Crystal record: BaSrCa2Cu2N2 (Amm2)

This crystal was built from SrCaAuN (Cmcm; itself a constructed crystal) by replacing Au by Cu, then replacing 50% of the Sr by Ba in an ordered pattern.

How was it computed?
We optimised the atoms and lattice with plane-wave r2SCAN, keeping the symmetry. For comparison we relaxed it with the hybrid HSE06 and PBEsol.

Computing times, on virtual CPUs of a shared AMD EPYC server
Method | k-points | One run
r2SCAN | 7×6×7 | 2.1 min on 1 CPU
PBEsol | 7×6×7 | 77 s on 1 CPU
r2SCAN+D3(BJ)-ATM | 7×6×7 | 71 s on 1 CPU
HSE06 | 4×3×4 | 71 s on 1 CPU
CAM-B3LYP | 4×3×4 | 1.7 min on 1 CPU
One run is the wall time to compute the 8-atom cell from scratch, at fixed geometry with those k-points, plus any analysis of its bands, orbitals and charges, which differs between methods. Semilocal runs correct the energies, forces and stresses of HSE06 and CAM-B3LYP for a coarse k-mesh, and a single run's time leaves them out.

Where are the atoms?
The crystal is orthorhombic, Amm2 (No. 38), with a = 4.712 Å, b = 3.807 Å, c = 20.045 Å. Its sites are N 2a (0, 0, 0.2996), 2b (1/2, 0, 0.6945); Ca 2a (0, 0, 0.7208), 2b (1/2, 0, 0.2719); Ba 2a (0, 0, 0.8964); Sr 2b (1/2, 0, 0.1051); Cu 2a (0, 0, 0.5279), 2b (1/2, 0, 0.4838). Ca has 4 N at 2.41 to 2.47 Å.

What does the calculation predict?
Formation energy (eV/atom): r2SCAN gives −0.485, HSE06 gives −0.390, PBEsol gives −0.432
Volume per atom (Å³): r2SCAN gives 22.47, HSE06 gives 22.67, PBEsol gives 21.60
Bulk modulus (GPa): r2SCAN gives 45, PBEsol gives 46
Shear modulus (GPa): r2SCAN gives 27, PBEsol gives 27
Debye temperature from elasticity (K): r2SCAN gives 295, PBEsol gives 294

It has no band gap in r2SCAN. It has none in HSE06 either.

What is known of its stability?
At 0 K, PBEsol finds no imaginary vibration at the zone centre. Its r2SCAN energy of mixing from SrCaCuN and BaCaCuN in the Cmcm structure is +3 meV/atom.